Relaxed surfaces of Sb8Se3 (R-3m)

Miller indices refer to the conventional cell with roughly a = 4.3 Å, c = 63.1 Å. A slab's termination, or an adsorbate's site, needn't be the most stable one. Unless it was free, the lattice is the bulk crystal's, which may come from another functional.

A (1 0 -1 10) slab (64 Sb and 24 Se atoms), relaxed in r2SCAN+D4 with the first 36 atoms held:
88
Lattice="8.4095 0 0 0 24.3758 0 0 0 26.8306" pbc="T T F"
Sb 2.102 5.47 11.17
Sb 6.307 5.47 11.17
Se 0 22.346 11.278
Se 4.205 22.346 11.278
Sb 0 12.129 11.546
Sb 4.205 12.129 11.546
Se 2.102 18.936 11.836
Se 6.307 18.936 11.836
Sb 0 1.367 12.127
Sb 4.205 1.367 12.127
Se 0 15.526 12.395
Se 4.205 15.526 12.395
Sb 2.102 8.026 12.502
Sb 6.307 8.026 12.502
Sb 2.102 21.68 13.06
Sb 6.307 21.68 13.06
Sb 2.102 11.381 13.375
Sb 6.307 11.381 13.375
Sb 0 3.928 13.456
Sb 4.205 3.928 13.456
Sb 0 18.006 13.77
Sb 4.205 18.006 13.77
Sb 0 7.284 14.328
Sb 4.205 7.284 14.328
Se 2.102 24.16 14.436
Se 6.307 24.16 14.436
Sb 2.102 13.943 14.704
Sb 6.307 13.943 14.704
Se 0 20.749 14.994
Se 4.205 20.749 14.994
Sb 2.102 3.18 15.285
Sb 6.307 3.18 15.285
Se 2.102 17.339 15.553
Se 6.307 17.339 15.553
Sb 0 9.839 15.66
Sb 4.205 9.839 15.66
Sb 4.353 1.249 7.015
Sb 8.262 1.248 7.016
Sb 4.862 4.117 7.249
Sb 7.752 4.115 7.251
Sb 0.033 14.355 7.87
Sb 4.172 14.358 7.873
Sb 2.109 10.751 8.195
Sb 6.319 10.827 8.218
Se 6.306 20.807 8.19
Se 2.103 20.936 8.235
Sb 2.102 0.255 8.528
Se 0.001 16.766 8.604
Se 4.207 16.77 8.606
Sb 6.308 24.356 8.678
Sb 4.26 6.127 9.308
Sb 8.354 6.124 9.31
Se 6.305 13.536 9.416
Se 2.108 13.581 9.474
Sb 0.005 20.151 9.714
Sb 4.197 20.155 9.71
Sb 0.009 9.796 9.875
Sb 4.215 9.798 9.872
Sb 2.103 2.345 10.43
Sb 6.308 2.266 10.381
Sb 2.097 16.314 10.674
Sb 6.297 16.308 10.683
Sb 0.01 23.378 16.148
Sb 4.21 23.371 16.157
Sb 0 13.044 16.45
Sb 4.204 12.965 16.4
Sb 2.092 5.511 16.959
Sb 6.298 5.513 16.956
Sb 2.11 19.531 17.12
Sb 6.302 19.534 17.117
Se 4.199 1.729 17.357
Se 0.002 1.773 17.415
Sb 2.047 9.183 17.522
Sb 6.363 9.186 17.521
Sb -0.001 15.329 18.152
Se 2.1 22.915 18.224
Se 6.306 22.92 18.226
Sb 4.205 15.054 18.303
Sb 8.397 4.482 18.612
Sb 4.198 4.559 18.635
Se 4.204 18.75 18.596
Se 0.001 18.878 18.641
Sb 2.135 0.952 18.957
Sb 6.274 0.954 18.96
Sb 1.445 11.193 19.582
Sb 6.965 11.195 19.579
Sb 1.954 14.06 19.815
Sb 6.454 14.061 19.815
